Relaxed structures from a DFT study of Ti on Cu's site at the 1/2⟨110⟩ 60° dislocation in Cu (Fm-3m)

They can include metastable forms and reference structures, such as a clean host or a free molecule. Learned potentials proposed many of the starting structures, and made any amorphous part.

The defect in the dipole's cell (Cu629Ti), relaxed in PBEsol with the first 423 atoms held:
630
Lattice="38.3183 0 -0.6299 1.134 24.7042 0.6525 0 0 7.559" pbc="T T T"
Cu 37.302 9.267 -0.253
Cu 34.447 11.239 -0.177
Cu 31.819 0.883 -0.057
Cu 25.798 4.902 -0.086
Cu 21.376 4.965 -0.121
Cu 16.905 5.121 -0.135
Cu 22.924 6.986 -0.073
Cu 27.272 6.958 -0.053
Cu 31.613 7.018 -0.056
Cu 18.603 7.118 -0.092
Cu 35.933 7.139 -0.117
Cu 33.022 9.123 -0.106
Cu 30.176 11.139 -0.064
Cu 36.321 1.027 0.007
Cu 33.232 2.956 -0.027
Cu 37.722 3.107 0.033
Cu 30.205 4.933 -0.049
Cu 34.618 5.036 -0.019
Cu 24.434 9.028 -0.037
Cu 28.729 9.04 -0.048
Cu 20.152 9.137 -0.045
Cu 1.882 7.311 0.271
Cu 34.638 21.572 0.59
Cu 36.044 23.65 0.636
Cu 2.519 1.179 0.718
Cu 0.779 5.183 0.729
Cu 37.773 19.651 0.664
Cu 39.147 21.733 0.676
Cu 3.948 3.23 0.837
Cu 36.519 17.538 0.844
Cu 7.054 1.239 0.867
Cu 38.01 13.446 0.908
Cu 11.574 1.232 0.953
Cu 8.514 3.272 1.002
Cu 5.376 5.264 1.049
Cu 36.582 11.314 0.997
Cu 35.155 15.408 1.004
Cu 13.071 3.241 1.051
Cu 19.151 5.034 1.129
Cu 14.624 5.216 1.125
Cu 9.965 5.306 1.124
Cu 38.073 7.225 1.056
Cu 35.164 9.186 1.094
Cu 33.741 13.292 1.095
Cu 34.068 0.947 1.237
Cu 31.001 2.902 1.207
Cu 23.59 4.921 1.154
Cu 28.002 4.907 1.194
Cu 32.408 4.977 1.225
Cu 20.756 7.04 1.176
Cu 25.098 6.959 1.198
Cu 29.444 6.98 1.209
Cu 33.777 7.071 1.185
Cu 16.478 7.215 1.163
Cu 8.213 7.37 1.197
Cu 12.332 7.409 1.169
Cu 26.582 9.021 1.222
Cu 22.288 9.067 1.22
Cu 30.876 9.075 1.191
Cu 18.027 9.23 1.212
Cu 13.807 9.441 1.219
Cu 9.595 9.493 1.25
Cu 32.311 11.181 1.15
Cu 35.471 3.026 1.258
Cu 36.843 5.107 1.274
Cu 5.38 9.435 1.33
Cu 6.79 11.538 1.327
Cu 15.279 11.455 1.26
Cu 11.032 11.574 1.276
Cu 8.23 13.638 1.325
Cu 12.496 13.624 1.302
Cu 9.696 15.72 1.333
Cu 13.987 15.659 1.337
Cu 6.839 17.767 1.347
Cu 3.883 19.775 1.335
Cu 2.234 23.81 1.326
Cu 4.005 7.338 1.35
Cu 2.533 11.462 1.442
Cu 3.964 13.57 1.393
Cu 1.111 15.571 1.445
Cu 5.401 15.675 1.358
Cu 2.503 17.683 1.365
Cu 11.186 17.778 1.36
Cu 8.288 19.837 1.367
Cu 12.703 19.811 1.406
Cu 5.296 21.849 1.355
Cu 9.753 21.882 1.421
Cu 6.732 23.905 1.412
Cu 1.119 9.351 1.524
Cu 14.21 21.822 1.469
Cu 11.227 23.913 1.505
Cu 0.26 1.11 1.93
Cu 35.528 19.575 1.856
Cu 36.899 21.653 1.904
Cu 33.785 23.576 1.852
Cu 38.3 23.733 1.927
Cu 1.669 3.186 1.986
Cu 38.663 17.619 2.031
Cu 4.785 1.219 2.052
Cu 9.318 1.248 2.18
Cu 13.827 1.177 2.232
Cu 6.231 3.251 2.2
Cu 3.078 5.236 2.17
Cu 38.716 11.397 2.162
Cu 37.29 15.494 2.156
Cu 34.39 17.446 2.242
Cu 15.343 3.156 2.32
Cu 10.794 3.279 2.294
Cu 37.302 9.267 2.267
Cu 34.447 11.239 2.343
Cu 35.876 13.363 2.262
Cu 25.798 4.902 2.434
Cu 21.376 4.965 2.399
Cu 16.905 5.121 2.384
Cu 7.662 5.286 2.365
Cu 12.299 5.29 2.387
Cu 22.924 6.986 2.447
Cu 18.603 7.118 2.427
Cu 35.933 7.139 2.403
Cu 14.389 7.326 2.424
Cu 10.282 7.41 2.438
Cu 33.022 9.123 2.414
Cu 31.819 0.883 2.463
Cu 36.321 1.027 2.526
Cu 33.232 2.956 2.492
Cu 30.205 4.933 2.47
Cu 34.618 5.036 2.501
Cu 27.272 6.958 2.466
Cu 31.613 7.018 2.463
Cu 6.117 7.343 2.503
Cu 24.434 9.028 2.483
Cu 28.729 9.04 2.472
Cu 20.152 9.137 2.475
Cu 15.915 9.339 2.473
Cu 7.49 9.461 2.54
Cu 11.7 9.499 2.49
Cu 30.176 11.139 2.456
Cu 17.398 11.351 2.517
Cu 13.156 11.537 2.525
Cu 37.722 3.107 2.552
Cu 4.665 11.505 2.634
Cu 8.911 11.566 2.556
Cu 6.098 13.609 2.611
Cu 10.362 13.648 2.569
Cu 14.627 13.561 2.56
Cu 7.548 15.706 2.6
Cu 11.843 15.705 2.593
Cu 4.669 17.732 2.61
Cu 13.359 17.744 2.632
Cu 9.011 17.784 2.611
Cu 1.675 19.72 2.579
Cu 6.086 19.815 2.609
Cu 10.493 19.836 2.647
Cu 3.066 21.799 2.589
Cu 7.524 21.876 2.647
Cu 4.482 23.87 2.623
Cu 3.256 9.406 2.669
Cu 1.828 13.517 2.715
Cu 3.254 15.63 2.651
Cu 11.98 21.866 2.709
Cu 8.982 23.918 2.724
Cu 1.882 7.311 2.79
Cu 13.468 23.881 2.791
Cu 34.638 21.572 3.11
Cu 2.519 1.179 3.238
Cu 0.779 5.183 3.249
Cu 37.773 19.651 3.183
Cu 39.147 21.733 3.195
Cu 36.044 23.65 3.156
Cu 7.054 1.239 3.387
Cu 3.948 3.23 3.357
Cu 38.01 13.446 3.427
Cu 36.519 17.538 3.364
Cu 11.574 1.232 3.472
Cu 8.514 3.272 3.521
Cu 36.582 11.314 3.517
Cu 35.155 15.408 3.524
Cu 13.071 3.241 3.571
Cu 19.151 5.034 3.649
Cu 14.624 5.216 3.644
Cu 5.376 5.264 3.569
Cu 9.965 5.306 3.644
Cu 38.073 7.225 3.576
Cu 35.164 9.186 3.614
Cu 33.741 13.292 3.615
Cu 31.001 2.902 3.727
Cu 23.59 4.921 3.674
Cu 28.002 4.907 3.713
Cu 32.408 4.977 3.744
Cu 20.756 7.04 3.696
Cu 25.098 6.959 3.718
Cu 29.444 6.98 3.729
Cu 33.777 7.071 3.705
Cu 16.478 7.215 3.683
Cu 8.213 7.37 3.717
Cu 12.332 7.409 3.689
Cu 26.582 9.021 3.741
Cu 22.288 9.067 3.739
Cu 30.876 9.075 3.711
Cu 18.027 9.23 3.732
Cu 13.807 9.441 3.739
Cu 32.311 11.181 3.669
Cu 34.068 0.947 3.757
Cu 35.471 3.026 3.777
Cu 36.843 5.107 3.793
Cu 5.38 9.435 3.849
Cu 9.595 9.493 3.769
Cu 6.79 11.538 3.847
Cu 15.279 11.455 3.779
Cu 11.032 11.574 3.796
Cu 8.23 13.638 3.844
Cu 12.496 13.624 3.822
Cu 2.234 23.81 3.846
Cu 4.005 7.338 3.87
Cu 3.964 13.57 3.913
Cu 5.401 15.675 3.878
Cu 9.696 15.72 3.853
Cu 13.987 15.659 3.857
Cu 2.503 17.683 3.885
Cu 6.839 17.767 3.866
Cu 11.186 17.778 3.88
Cu 3.883 19.775 3.854
Cu 8.288 19.837 3.887
Cu 12.703 19.811 3.925
Cu 5.296 21.849 3.875
Cu 9.753 21.882 3.941
Cu 6.732 23.905 3.932
Cu 1.119 9.351 4.043
Cu 2.533 11.462 3.961
Cu 1.111 15.571 3.965
Cu 14.21 21.822 3.989
Cu 11.227 23.913 4.024
Cu 0.26 1.11 4.449
Cu 35.528 19.575 4.376
Cu 36.899 21.653 4.424
Cu 33.785 23.576 4.372
Cu 38.3 23.733 4.447
Cu 1.669 3.186 4.505
Cu 38.663 17.619 4.55
Cu 4.785 1.219 4.571
Cu 9.318 1.248 4.7
Cu 6.231 3.251 4.719
Cu 3.078 5.236 4.69
Cu 38.716 11.397 4.681
Cu 37.29 15.494 4.676
Cu 13.827 1.177 4.751
Cu 15.343 3.156 4.84
Cu 10.794 3.279 4.814
Cu 37.302 9.267 4.786
Cu 35.876 13.363 4.781
Cu 34.39 17.446 4.762
Cu 21.376 4.965 4.919
Cu 16.905 5.121 4.904
Cu 7.662 5.286 4.885
Cu 12.299 5.29 4.907
Cu 18.603 7.118 4.947
Cu 35.933 7.139 4.922
Cu 14.389 7.326 4.943
Cu 33.022 9.123 4.934
Cu 34.447 11.239 4.862
Cu 31.819 0.883 4.982
Cu 36.321 1.027 5.046
Cu 33.232 2.956 5.012
Cu 25.798 4.902 4.953
Cu 30.205 4.933 4.99
Cu 34.618 5.036 5.02
Cu 22.924 6.986 4.966
Cu 27.272 6.958 4.986
Cu 31.613 7.018 4.983
Cu 6.117 7.343 5.022
Cu 10.282 7.41 4.958
Cu 24.434 9.028 5.003
Cu 28.729 9.04 4.992
Cu 20.152 9.137 4.994
Cu 15.915 9.339 4.992
Cu 11.7 9.499 5.01
Cu 30.176 11.139 4.975
Cu 17.398 11.351 5.037
Cu 13.156 11.537 5.045
Cu 37.722 3.107 5.072
Cu 7.49 9.461 5.06
Cu 8.911 11.566 5.076
Cu 6.098 13.609 5.131
Cu 10.362 13.648 5.089
Cu 14.627 13.561 5.08
Cu 7.548 15.706 5.12
Cu 11.843 15.705 5.113
Cu 4.669 17.732 5.129
Cu 9.011 17.784 5.13
Cu 1.675 19.72 5.099
Cu 6.086 19.815 5.129
Cu 3.066 21.799 5.109
Cu 4.482 23.87 5.142
Cu 3.256 9.406 5.188
Cu 4.665 11.505 5.153
Cu 1.828 13.517 5.234
Cu 3.254 15.63 5.17
Cu 13.359 17.744 5.151
Cu 10.493 19.836 5.167
Cu 7.524 21.876 5.167
Cu 11.98 21.866 5.229
Cu 8.982 23.918 5.244
Cu 1.882 7.311 5.31
Cu 13.468 23.881 5.311
Cu 34.638 21.571 5.63
Cu 37.773 19.651 5.703
Cu 39.147 21.733 5.715
Cu 36.044 23.65 5.675
Cu 2.519 1.179 5.758
Cu 0.779 5.183 5.768
Cu 7.054 1.239 5.907
Cu 3.948 3.23 5.877
Cu 38.01 13.446 5.947
Cu 36.519 17.538 5.883
Cu 11.574 1.232 5.992
Cu 8.514 3.272 6.041
Cu 36.582 11.314 6.036
Cu 35.155 15.408 6.043
Cu 13.071 3.241 6.09
Cu 5.376 5.264 6.088
Cu 38.073 7.225 6.096
Cu 35.164 9.186 6.133
Cu 33.741 13.292 6.134
Cu 31.001 2.902 6.247
Cu 23.59 4.921 6.194
Cu 28.002 4.907 6.233
Cu 19.151 5.034 6.168
Cu 14.624 5.216 6.164
Cu 9.965 5.306 6.164
Cu 20.756 7.04 6.215
Cu 25.098 6.959 6.237
Cu 29.444 6.98 6.249
Cu 33.777 7.071 6.224
Cu 16.478 7.215 6.202
Cu 8.213 7.37 6.236
Cu 12.332 7.409 6.209
Cu 30.876 9.075 6.231
Cu 32.311 11.181 6.189
Cu 34.068 0.947 6.277
Cu 35.471 3.026 6.297
Cu 32.408 4.977 6.264
Cu 36.843 5.107 6.313
Cu 26.582 9.021 6.261
Cu 22.288 9.067 6.259
Cu 18.027 9.23 6.251
Cu 13.807 9.441 6.258
Cu 9.595 9.493 6.289
Cu 15.279 11.455 6.299
Cu 11.032 11.574 6.316
Cu 12.496 13.624 6.342
Cu 4.005 7.338 6.389
Cu 5.38 9.435 6.369
Cu 6.79 11.538 6.367
Cu 3.964 13.57 6.433
Cu 8.23 13.638 6.364
Cu 5.401 15.675 6.397
Cu 9.696 15.72 6.373
Cu 13.987 15.659 6.377
Cu 2.503 17.683 6.404
Cu 6.839 17.767 6.386
Cu 11.186 17.778 6.4
Cu 3.883 19.775 6.374
Cu 8.288 19.837 6.406
Cu 12.703 19.811 6.445
Cu 5.296 21.849 6.395
Cu 2.234 23.81 6.365
Cu 2.533 11.462 6.481
Cu 1.111 15.571 6.484
Cu 14.21 21.822 6.509
Cu 9.753 21.882 6.461
Cu 6.732 23.905 6.452
Cu 11.227 23.913 6.544
Cu 1.119 9.351 6.563
Cu 35.528 19.575 6.895
Cu 36.899 21.653 6.944
Cu 33.785 23.576 6.892
Cu 0.26 1.11 6.969
Cu 1.669 3.186 7.025
Cu 38.3 23.733 6.966
Cu 4.785 1.219 7.091
Cu 38.663 17.619 7.07
Cu 9.318 1.248 7.22
Cu 6.231 3.251 7.239
Cu 3.078 5.236 7.209
Cu 38.716 11.397 7.201
Cu 37.29 15.494 7.196
Cu 13.827 1.177 7.271
Cu 10.794 3.279 7.334
Cu 35.876 13.363 7.301
Cu 34.39 17.446 7.281
Cu 15.343 3.156 7.359
Cu 7.662 5.286 7.405
Cu 12.299 5.29 7.426
Cu 6.117 7.343 7.542
Cu 14.389 7.326 7.463
Cu 10.282 7.41 7.478
Cu 15.915 9.339 7.512
Cu 11.7 9.499 7.53
Cu 7.49 9.461 7.58
Cu 17.398 11.351 7.556
Cu 13.156 11.537 7.565
Cu 8.911 11.566 7.595
Cu 10.362 13.648 7.61
Cu 14.627 13.561 7.599
Cu 7.548 15.706 7.64
Cu 11.843 15.705 7.633
Cu 4.669 17.732 7.649
Cu 1.675 19.72 7.619
Cu 6.086 19.815 7.648
Cu 3.066 21.799 7.628
Cu 3.256 9.406 7.708
Cu 4.665 11.505 7.673
Cu 6.098 13.609 7.651
Cu 3.254 15.63 7.69
Cu 13.359 17.744 7.671
Cu 9.011 17.784 7.651
Cu 10.493 19.836 7.686
Cu 7.524 21.876 7.688
Cu 11.98 21.866 7.75
Cu 4.482 23.87 7.662
Cu 1.828 13.517 7.754
Cu 8.982 23.918 7.763
Cu 13.468 23.881 7.83
Cu 18.335 0.997 -0.262
Cu 27.329 0.835 -0.153
Cu 22.831 0.854 -0.226
Cu 19.851 2.971 -0.183
Cu 24.317 2.869 -0.145
Cu 28.776 2.874 -0.082
Cu 31.609 13.243 -0.092
Cu 25.914 11.087 -0.016
Cu 21.644 11.159 -0.005
Cu 23.115 13.177 0.029
Cu 27.362 13.177 -0.006
Cu 28.779 15.287 0.006
Cu 30.158 17.397 0.032
Cu 24.575 15.207 0.062
Cu 25.975 17.339 0.111
Cu 21.892 17.404 0.129
Ti 24.014 19.411 0.168
Cu 28.67 19.461 0.202
Cu 25.543 21.487 0.275
Cu 22.471 23.557 0.331
Cu 33.241 19.514 0.439
Cu 30.087 21.497 0.385
Cu 27.006 23.514 0.393
Cu 31.524 23.531 0.527
Cu 20.587 0.911 1.012
Cu 16.081 1.091 0.985
Cu 25.075 0.824 1.063
Cu 22.087 2.908 1.092
Cu 26.544 2.858 1.144
Cu 17.602 3.06 1.067
Cu 29.571 0.844 1.159
Cu 28.045 11.108 1.226
Cu 29.483 13.209 1.22
Cu 30.893 15.309 1.21
Cu 32.268 17.401 1.165
Cu 23.778 11.099 1.253
Cu 19.517 11.247 1.256
Cu 25.244 13.149 1.276
Cu 20.988 13.26 1.295
Cu 16.753 13.472 1.3
Cu 26.676 15.25 1.3
Cu 22.457 15.261 1.334
Cu 18.245 15.489 1.344
Cu 28.056 17.377 1.347
Cu 23.934 17.244 1.408
Cu 19.795 17.505 1.391
Cu 15.524 17.683 1.383
Cu 26.39 19.444 1.445
Cu 21.646 19.515 1.446
Cu 17.139 19.688 1.429
Cu 30.943 19.482 1.536
Cu 23.223 21.502 1.524
Cu 18.692 21.665 1.49
Cu 15.711 23.817 1.549
Cu 27.81 21.483 1.575
Cu 24.729 23.506 1.615
Cu 20.215 23.636 1.573
Cu 29.256 23.511 1.712
Cu 32.365 21.518 1.753
Cu 22.831 0.85 2.292
Cu 18.335 0.997 2.257
Cu 19.849 2.977 2.334
Cu 27.316 0.822 2.367
Cu 24.317 2.868 2.374
Cu 28.772 2.868 2.438
Cu 31.609 13.243 2.428
Cu 33.02 15.343 2.381
Cu 25.914 11.083 2.502
Cu 21.643 11.158 2.515
Cu 23.114 13.177 2.548
Cu 27.363 13.178 2.515
Cu 28.78 15.288 2.524
Cu 18.872 13.367 2.558
Cu 24.579 15.19 2.592
Cu 20.355 15.382 2.602
Cu 16.122 15.583 2.602
Cu 25.981 17.338 2.631
Cu 21.877 17.395 2.649
Cu 30.155 17.399 2.551
Cu 17.673 17.602 2.65
Cu 24.001 19.419 2.706
Cu 28.671 19.461 2.727
Cu 19.368 19.602 2.698
Cu 14.913 19.76 2.679
Cu 16.445 21.753 2.742
Cu 25.5 21.444 2.788
Cu 20.943 21.574 2.761
Cu 17.959 23.73 2.821
Cu 30.083 21.496 2.905
Cu 26.978 23.486 2.913
Cu 22.464 23.561 2.858
Cu 33.247 19.515 2.957
Cu 31.522 23.53 3.047
Cu 20.579 0.926 3.529
Cu 16.081 1.092 3.505
Cu 25.071 0.82 3.582
Cu 22.088 2.906 3.612
Cu 17.602 3.061 3.587
Cu 29.568 0.841 3.678
Cu 26.543 2.857 3.664
Cu 28.046 11.105 3.746
Cu 29.482 13.211 3.739
Cu 30.892 15.31 3.729
Cu 32.268 17.401 3.683
Cu 23.778 11.101 3.772
Cu 19.517 11.247 3.776
Cu 25.248 13.136 3.797
Cu 20.99 13.262 3.815
Cu 16.752 13.47 3.82
Cu 26.678 15.256 3.82
Cu 22.462 15.271 3.853
Cu 18.244 15.488 3.864
Cu 23.932 17.285 3.9
Cu 28.055 17.381 3.869
Cu 19.795 17.507 3.912
Cu 15.524 17.683 3.902
Cu 21.654 19.51 3.95
Cu 17.126 19.688 3.949
Cu 26.363 19.435 3.957
Cu 23.216 21.484 4.031
Cu 18.687 21.666 4.011
Cu 30.955 19.482 4.054
Cu 27.791 21.469 4.094
Cu 24.722 23.493 4.135
Cu 20.211 23.64 4.093
Cu 15.709 23.817 4.069
Cu 29.248 23.504 4.231
Cu 32.365 21.519 4.273
Cu 22.831 0.851 4.813
Cu 18.335 0.997 4.778
Cu 27.316 0.822 4.886
Cu 24.317 2.869 4.893
Cu 19.85 2.975 4.858
Cu 31.609 13.243 4.947
Cu 33.019 15.344 4.901
Cu 28.772 2.869 4.956
Cu 25.915 11.082 5.026
Cu 21.643 11.158 5.035
Cu 27.364 13.178 5.032
Cu 28.781 15.288 5.045
Cu 23.114 13.178 5.068
Cu 18.872 13.367 5.078
Cu 24.579 15.199 5.091
Cu 20.356 15.382 5.121
Cu 16.122 15.583 5.122
Cu 30.158 17.398 5.07
Cu 25.982 17.338 5.153
Cu 21.877 17.395 5.169
Cu 17.673 17.602 5.168
Cu 23.996 19.412 5.189
Cu 28.675 19.46 5.234
Cu 19.369 19.602 5.208
Cu 14.913 19.76 5.202
Cu 25.494 21.439 5.318
Cu 20.943 21.577 5.274
Cu 16.444 21.753 5.263
Cu 17.959 23.73 5.342
Cu 30.084 21.496 5.422
Cu 26.977 23.485 5.43
Cu 22.461 23.573 5.359
Cu 33.243 19.515 5.479
Cu 31.524 23.53 5.567
Cu 16.082 1.091 6.025
Cu 25.072 0.824 6.101
Cu 20.586 0.912 6.051
Cu 22.087 2.908 6.132
Cu 17.602 3.06 6.106
Cu 29.571 0.844 6.197
Cu 26.543 2.857 6.183
Cu 30.893 15.309 6.249
Cu 32.269 17.402 6.204
Cu 23.778 11.099 6.292
Cu 28.045 11.108 6.265
Cu 19.517 11.247 6.295
Cu 25.244 13.151 6.315
Cu 29.482 13.21 6.259
Cu 20.988 13.261 6.335
Cu 16.753 13.471 6.339
Cu 26.677 15.249 6.338
Cu 22.457 15.262 6.372
Cu 18.245 15.488 6.383
Cu 23.934 17.251 6.395
Cu 28.059 17.377 6.39
Cu 19.794 17.505 6.434
Cu 15.524 17.683 6.421
Cu 26.398 19.441 6.468
Cu 21.647 19.519 6.455
Cu 17.139 19.688 6.469
Cu 23.217 21.515 6.532
Cu 18.691 21.665 6.532
Cu 30.944 19.482 6.574
Cu 27.812 21.481 6.611
Cu 20.214 23.635 6.615
Cu 15.711 23.817 6.588
Cu 24.727 23.508 6.655
Cu 29.257 23.509 6.749
Cu 32.365 21.518 6.792
Cu 33.02 15.343 7.42
Cu 18.87 13.365 7.598
Cu 20.354 15.38 7.64
Cu 16.123 15.583 7.641
Cu 17.671 17.602 7.689
Cu 19.382 19.601 7.732
Cu 14.916 19.76 7.72
Cu 20.957 21.569 7.797
Cu 16.443 21.754 7.782
Cu 17.96 23.73 7.861
